Relaxed structures: PtTe2 on WTe2

In the stack, the two sheets are strained by up to about 3% to share a cell.

The stack (Pt3Te14W4), relaxed in r2SCAN+rVV10:
21
Lattice="6.9728 0 0 -3.4864 6.0386 0 0 0 24.2555" pbc="T T F"
Te -0.001 2.013 6.976
Te 3.487 2.013 6.977
Te -1.743 5.033 6.976
Te 1.743 5.031 6.976
W 3.489 0.002 8.798
W 6.971 0.001 8.797
W -1.744 3.02 8.799
W 1.743 3.016 8.799
Te -0.005 2.013 10.624
Te 3.488 2.014 10.629
Te -1.741 5.038 10.617
Te 1.744 5.026 10.621
Te 4.955 0.177 14.475
Te 1.479 2.185 14.472
Te -2.017 4.186 14.479
Pt 0.31 0.171 15.847
Pt 0.31 4.196 15.849
Pt 3.796 2.183 15.857
Te 2.633 0.168 17.227
Te -0.85 2.183 17.226
Te 2.634 4.198 17.226
